Relaxed structures: Ag(001) on La2SiO5(−101) (X1 oxyorthosilicate structure)

The metal film is strained to fit the substrate, and the learned potential PET-MAD placed it. DFT then relaxed the substrate's upper half and the film's two nearest planes, with the rest of the film rigid.

The substrate's slab alone (32 La, 80 O and 16 Si atoms), relaxed in r2SCAN+rVV10:
128
Lattice="-9.7047 7.4629 0 -9.7047 -7.4629 0 0 0 30.7451" pbc="T T F"
O -10.854 0.616 5.5
O -1.15 0.617 5.5
O -14.303 -3.569 5.761
O -14.304 3.894 5.761
O -7.136 -4.725 5.928
O -7.136 2.738 5.928
O -12.169 -1.864 6.047
O -2.465 -1.864 6.047
O -16.858 -0.92 6.165
O -7.154 -0.92 6.165
La -8.573 -6.558 6.425
La -12.216 -4.778 6.361
La -8.573 0.905 6.425
La -12.216 2.685 6.361
Si -11.403 -0.537 6.542
Si -1.699 -0.537 6.542
Si -15.403 3.066 6.633
Si -5.698 3.067 6.633
La -14.547 -1.312 6.825
La -4.842 -1.312 6.825
La -8.412 -2.763 6.858
La -8.412 4.7 6.858
O -9.968 -4.585 7.126
O -9.968 2.878 7.126
O -14.626 1.775 7.206
O -4.922 1.775 7.206
O -10.046 -0.945 7.402
O -10.046 6.517 7.402
O -12.476 0.322 7.454
O -2.771 0.322 7.454
O -6.142 -3.252 7.765
O -6.142 4.211 7.765
O -12.368 -4.26 8.635
O -12.368 3.203 8.635
O -8.469 -6.477 8.927
O -15.762 -0.319 8.937
O -6.057 -0.319 8.937
O -8.469 0.986 8.927
O -13.64 -1.86 9.116
O -3.936 -1.86 9.116
O -8.627 -2.799 9.195
O -8.627 4.664 9.195
La -13.679 1.092 9.443
La -3.975 1.091 9.443
La -10.063 -4.665 9.576
La -10.063 2.798 9.576
Si -12.899 -3.145 9.734
Si -12.899 4.317 9.734
Si -16.83 0.577 9.789
Si -7.126 0.577 9.789
La -9.979 -0.925 9.946
La -9.979 6.537 9.946
La -16.055 -2.574 10.086
La -6.351 -2.574 10.086
O -11.371 0.945 10.34
O -1.666 0.945 10.34
O -16.083 1.868 10.385
O -6.379 1.868 10.385
O -13.946 -4.008 10.637
O -11.535 -2.76 10.556
O -13.946 3.455 10.637
O -11.535 4.703 10.556
O -17.392 -0.508 10.897
O -7.688 -0.508 10.897
O -13.777 0.489 11.831
O -4.106 0.46 11.82
O -7.573 -3.483 12.087
O -7.573 4.018 12.092
O -9.981 -4.731 12.156
O -9.982 2.777 12.184
O -15.14 -1.856 12.333
O -5.434 -1.902 12.342
O -10.148 -0.966 12.371
O -10.142 6.519 12.384
La -15.149 2.575 12.633
La -5.475 2.558 12.632
La -11.507 0.914 12.79
La -1.849 0.918 12.765
Si -14.369 -0.582 12.933
Si -4.692 -0.605 12.933
Si -8.618 -4.354 12.983
Si -8.62 3.169 13.007
La -11.455 -2.816 13.143
La -11.452 4.667 13.153
La -17.539 -1.063 13.266
La -7.843 -1.134 13.289
O -12.914 -4.677 13.508
O -12.862 2.788 13.54
O -7.87 -5.64 13.593
O -7.883 1.883 13.624
O -13.037 -1.004 13.807
O -3.357 -1.01 13.81
O -15.432 0.328 13.779
O -5.769 0.297 13.768
O -9.158 -3.251 14.086
O -9.142 4.29 14.105
O -5.689 3.27 14.948
O -5.639 -4.245 14.952
O -9.056 -0.365 15.214
O -18.737 -0.274 15.305
O -1.79 0.941 15.289
O -11.452 0.925 15.366
O -6.91 -1.844 15.519
O -16.581 -1.73 15.515
O -11.565 -2.923 15.58
O -11.527 4.598 15.621
La -13.134 -4.709 15.849
La -16.619 1.269 15.888
La -7.007 1.321 15.898
La -13.074 2.748 15.873
Si -6.1 -3.111 16.091
Si -6.128 4.415 16.079
Si -10.14 -6.87 16.173
Si -10.092 0.448 16.195
La -12.926 -0.937 16.299
La -3.258 -0.9 16.301
La -9.313 -2.832 16.376
La -9.3 4.881 16.375
O -9.43 -5.503 16.645
O -14.347 0.902 16.554
O -4.676 0.911 16.552
O -9.284 1.722 16.75
O -4.666 -2.757 16.788
O -14.397 -2.743 16.798
O -7.254 3.608 16.935
O -7.165 -3.976 16.967
O -10.65 -0.722 17.205
O -0.971 -0.549 17.233

The substrate's slab alone (32 La, 80 O and 16 Si atoms), relaxed in r2SCAN+rVV10:
128
Lattice="-9.7047 7.4629 0 -9.7047 -7.4629 0 0 0 30.7451" pbc="T T F"
O -10.854 0.616 5.5
O -1.15 0.617 5.5
O -14.303 -3.569 5.761
O -14.304 3.894 5.761
O -7.136 -4.725 5.928
O -7.136 2.738 5.928
O -12.169 -1.864 6.047
O -2.465 -1.864 6.047
O -16.858 -0.92 6.165
O -7.154 -0.92 6.165
La -8.573 -6.558 6.425
La -12.216 -4.778 6.361
La -8.573 0.905 6.425
La -12.216 2.685 6.361
Si -11.403 -0.537 6.542
Si -1.699 -0.537 6.542
Si -15.403 3.066 6.633
Si -5.698 3.067 6.633
La -14.547 -1.312 6.825
La -4.842 -1.312 6.825
La -8.412 -2.763 6.858
La -8.412 4.7 6.858
O -9.968 -4.585 7.126
O -9.968 2.878 7.126
O -14.626 1.775 7.206
O -4.922 1.775 7.206
O -10.046 -0.945 7.402
O -10.046 6.517 7.402
O -12.476 0.322 7.454
O -2.771 0.322 7.454
O -6.142 -3.252 7.765
O -6.142 4.211 7.765
O -12.368 -4.26 8.635
O -12.368 3.203 8.635
O -8.469 -6.477 8.927
O -15.762 -0.319 8.937
O -6.057 -0.319 8.937
O -8.469 0.986 8.927
O -13.64 -1.86 9.116
O -3.936 -1.86 9.116
O -8.627 -2.799 9.195
O -8.627 4.664 9.195
La -13.679 1.092 9.443
La -3.975 1.091 9.443
La -10.063 -4.665 9.576
La -10.063 2.798 9.576
Si -12.899 -3.145 9.734
Si -12.899 4.317 9.734
Si -16.83 0.577 9.789
Si -7.126 0.577 9.789
La -9.979 -0.925 9.946
La -9.979 6.537 9.946
La -16.055 -2.574 10.086
La -6.351 -2.574 10.086
O -11.371 0.945 10.34
O -1.666 0.945 10.34
O -16.083 1.868 10.385
O -6.379 1.868 10.385
O -13.946 -4.008 10.637
O -11.535 -2.76 10.556
O -13.946 3.455 10.637
O -11.535 4.703 10.556
O -17.392 -0.508 10.897
O -7.688 -0.508 10.897
O -13.794 0.476 11.825
O -4.089 0.476 11.825
O -7.572 -3.466 12.092
O -7.572 3.997 12.092
O -9.983 -4.706 12.171
O -9.983 2.757 12.171
O -15.14 -1.877 12.337
O -5.435 -1.877 12.337
O -10.145 -0.953 12.378
O -10.145 6.51 12.378
La -15.164 2.565 12.633
La -5.459 2.565 12.633
La -11.531 0.919 12.777
La -1.827 0.919 12.777
Si -14.383 -0.591 12.933
Si -4.678 -0.591 12.933
Si -8.62 -4.325 12.997
Si -8.62 3.138 12.997
La -11.453 -2.803 13.149
La -11.453 4.66 13.149
La -17.542 -1.097 13.277
La -7.837 -1.097 13.277
O -12.889 -4.671 13.524
O -12.889 2.792 13.524
O -7.882 -5.614 13.611
O -7.882 1.849 13.611
O -13.049 -1.005 13.808
O -3.345 -1.005 13.808
O -15.453 0.315 13.773
O -5.749 0.316 13.773
O -9.149 -3.211 14.097
O -9.149 4.252 14.097
O -5.667 -4.219 14.95
O -5.667 3.244 14.95
O -18.752 -0.34 15.27
O -9.047 -0.341 15.27
O -11.472 0.939 15.321
O -1.767 0.939 15.321
O -16.592 -1.782 15.511
O -6.887 -1.782 15.511
O -11.543 -2.887 15.602
O -11.543 4.575 15.602
La -13.104 -4.707 15.861
La -16.675 1.304 15.895
La -6.971 1.304 15.895
La -13.104 2.756 15.861
Si -6.112 -3.075 16.082
Si -6.112 4.388 16.082
Si -10.115 -6.938 16.181
Si -10.115 0.525 16.181
La -12.947 -0.91 16.301
La -3.242 -0.91 16.301
La -9.305 -2.694 16.372
La -9.305 4.769 16.372
O -14.366 0.915 16.554
O -4.661 0.915 16.554
O -9.342 -5.615 16.677
O -9.342 1.848 16.677
O -14.38 -2.748 16.789
O -4.676 -2.748 16.789
O -7.208 -3.906 16.953
O -7.208 3.557 16.953
O -10.67 -0.621 17.226
O -0.965 -0.621 17.226

The strained film alone (64 Ag atoms), relaxed in r2SCAN+rVV10:
64
Lattice="-9.7047 7.4629 0 -9.7047 -7.4629 0 0 0 30.7451" pbc="T T F"
Ag -9.698 -4.497 19.759
Ag -5.452 -4.031 19.759
Ag -12.124 -2.632 19.759
Ag -7.879 -2.165 19.759
Ag -3.633 -1.699 19.759
Ag -14.551 -0.766 19.759
Ag -10.305 -0.299 19.759
Ag -6.059 0.167 19.759
Ag -1.813 0.633 19.759
Ag -16.977 1.1 19.759
Ag -12.731 1.566 19.759
Ag -8.485 2.033 19.759
Ag -4.239 2.499 19.759
Ag -10.911 3.899 19.759
Ag -6.666 4.365 19.759
Ag -9.092 6.231 19.759
Ag -9.395 -6.596 21.629
Ag -11.821 -4.73 21.629
Ag -7.575 -4.264 21.629
Ag -14.247 -2.864 21.629
Ag -10.001 -2.398 21.629
Ag -5.755 -1.931 21.629
Ag -16.673 -0.998 21.629
Ag -12.427 -0.532 21.629
Ag -8.181 -0.066 21.629
Ag -3.936 0.401 21.629
Ag -14.854 1.334 21.629
Ag -10.608 1.8 21.629
Ag -6.362 2.267 21.629
Ag -13.034 3.666 21.629
Ag -8.788 4.132 21.629
Ag -11.214 5.998 21.629
Ag -9.696 -4.495 23.545
Ag -5.45 -4.028 23.545
Ag -12.122 -2.629 23.545
Ag -7.876 -2.162 23.545
Ag -3.63 -1.696 23.545
Ag -14.548 -0.763 23.545
Ag -10.302 -0.297 23.545
Ag -6.056 0.17 23.545
Ag -1.811 0.636 23.545
Ag -16.974 1.103 23.545
Ag -12.728 1.569 23.545
Ag -8.483 2.036 23.545
Ag -4.237 2.502 23.545
Ag -10.909 3.901 23.545
Ag -6.663 4.368 23.545
Ag -9.089 6.233 23.545
Ag -9.392 -6.594 25.583
Ag -11.818 -4.728 25.583
Ag -7.573 -4.261 25.583
Ag -14.245 -2.862 25.583
Ag -9.999 -2.396 25.583
Ag -5.753 -1.929 25.583
Ag -16.671 -0.996 25.583
Ag -12.425 -0.53 25.583
Ag -8.179 -0.063 25.583
Ag -3.933 0.403 25.583
Ag -14.851 1.336 25.583
Ag -10.605 1.802 25.583
Ag -6.36 2.269 25.583
Ag -13.032 3.668 25.583
Ag -8.786 4.135 25.583
Ag -11.212 6 25.583
